Relaxed structures: Sc(0001) on CaF2(111) (fluorite structure)

The metal film is strained to fit the substrate, and the learned potential PET-MAD placed it. DFT then relaxed the substrate's upper half and the film's two nearest planes, with the rest of the film rigid.

The strained film alone (36 Sc atoms), relaxed in r2SCAN+rVV10:
36
Lattice="-9.5745 3.3167 0 -7.6596 -6.6334 0 0 0 29.178" pbc="T T F"
Sc -11.502 -2.932 15.866
Sc -14.69 -1.858 15.868
Sc -12.137 0.373 15.901
Sc -3.186 0.379 15.901
Sc -6.364 1.476 15.868
Sc -9.571 2.571 15.901
Sc -8.295 -4.054 15.966
Sc -5.745 -1.837 15.967
Sc -8.942 -0.738 15.966
Sc -8.928 -5.902 18.393
Sc -12.125 -4.778 18.361
Sc -15.312 -3.692 18.361
Sc -6.374 -3.688 18.395
Sc -9.583 -2.584 18.395
Sc -12.777 -1.475 18.361
Sc -3.827 -1.462 18.393
Sc -7.022 -0.356 18.394
Sc -10.224 0.736 18.394
Sc -8.299 -4.052 20.966
Sc -11.49 -2.947 20.966
Sc -14.681 -1.841 20.966
Sc -5.745 -1.841 20.966
Sc -8.937 -0.735 20.966
Sc -12.128 0.37 20.966
Sc -3.192 0.37 20.966
Sc -6.384 1.476 20.966
Sc -9.575 2.581 20.966
Sc -8.937 -5.895 23.559
Sc -12.128 -4.789 23.559
Sc -15.32 -3.684 23.559
Sc -6.384 -3.684 23.559
Sc -9.575 -2.578 23.559
Sc -12.767 -1.472 23.559
Sc -3.83 -1.472 23.559
Sc -7.022 -0.367 23.559
Sc -10.213 0.739 23.559

The substrate's slab alone (21 Ca and 42 F atoms), relaxed in r2SCAN+rVV10:
63
Lattice="-9.5745 3.3167 0 -7.6596 -6.6334 0 0 0 29.178" pbc="T T F"
F -11.485 -4.422 5.5
F -7.655 -4.422 5.5
F -13.4 -1.105 5.5
F -9.57 -1.105 5.5
F -5.74 -1.105 5.5
F -1.91 -1.105 5.5
F -7.655 2.212 5.5
Ca -9.573 -5.53 6.313
Ca -15.318 -2.213 6.313
Ca -11.488 -2.213 6.313
Ca -7.658 -2.213 6.313
Ca -3.828 -2.213 6.313
Ca -9.573 1.104 6.313
Ca -5.743 1.104 6.313
F -13.402 -3.317 7.116
F -9.572 -3.317 7.116
F -5.742 -3.317 7.116
F -11.487 0 7.116
F -7.657 0 7.116
F -3.827 0 7.116
F -9.572 3.316 7.116
F -9.574 -5.528 8.659
F -15.319 -2.211 8.659
F -11.489 -2.211 8.659
F -7.659 -2.211 8.659
F -3.829 -2.211 8.659
F -9.574 1.105 8.659
F -5.744 1.105 8.659
Ca -13.404 -3.317 9.454
Ca -9.575 -3.317 9.454
Ca -5.745 -3.317 9.454
Ca -11.489 0 9.454
Ca -7.66 0 9.454
Ca -3.83 0 9.454
Ca 0 0 9.454
F -11.489 -4.422 10.252
F -7.66 -4.422 10.252
F -13.404 -1.105 10.252
F -9.575 -1.105 10.252
F -5.745 -1.105 10.252
F -1.915 -1.105 10.252
F -7.66 2.211 10.252
F -13.406 -3.319 11.797
F -9.576 -3.319 11.797
F -5.746 -3.319 11.797
F -11.491 -0.003 11.797
F -7.661 -0.003 11.797
F -3.831 -0.003 11.797
F -0.002 -0.003 11.797
Ca -11.494 -4.424 12.597
Ca -7.664 -4.424 12.597
Ca -13.409 -1.107 12.597
Ca -9.579 -1.107 12.597
Ca -5.749 -1.107 12.597
Ca -1.919 -1.107 12.597
Ca -7.664 2.21 12.597
F -9.578 -5.53 13.413
F -15.323 -2.214 13.413
F -11.493 -2.214 13.413
F -7.663 -2.214 13.413
F -3.833 -2.214 13.413
F -9.578 1.103 13.413
F -5.748 1.103 13.413

The strained film alone (36 Sc atoms), relaxed in r2SCAN+rVV10:
36
Lattice="-9.5745 3.3167 0 -7.6596 -6.6334 0 0 0 29.178" pbc="T T F"
Sc -8.338 -3.91 15.748
Sc -11.53 -2.804 15.748
Sc -14.721 -1.698 15.748
Sc -5.785 -1.698 15.748
Sc -8.976 -0.593 15.748
Sc -12.168 0.513 15.748
Sc -3.232 0.513 15.748
Sc -6.423 1.618 15.748
Sc -9.615 2.724 15.748
Sc -8.968 -5.744 18.237
Sc -12.159 -4.638 18.237
Sc -15.351 -3.532 18.237
Sc -6.414 -3.532 18.237
Sc -9.606 -2.427 18.237
Sc -12.797 -1.321 18.237
Sc -3.861 -1.321 18.237
Sc -7.053 -0.216 18.237
Sc -10.244 0.89 18.237
Sc -8.331 -3.905 20.822
Sc -11.523 -2.799 20.822
Sc -14.714 -1.693 20.822
Sc -5.778 -1.693 20.822
Sc -8.97 -0.588 20.822
Sc -12.161 0.518 20.822
Sc -3.225 0.518 20.822
Sc -6.417 1.623 20.822
Sc -9.608 2.729 20.822
Sc -8.97 -5.747 23.414
Sc -12.161 -4.642 23.414
Sc -15.353 -3.536 23.414
Sc -6.417 -3.536 23.414
Sc -9.608 -2.43 23.414
Sc -12.8 -1.325 23.414
Sc -3.863 -1.325 23.414
Sc -7.055 -0.219 23.414
Sc -10.246 0.886 23.414
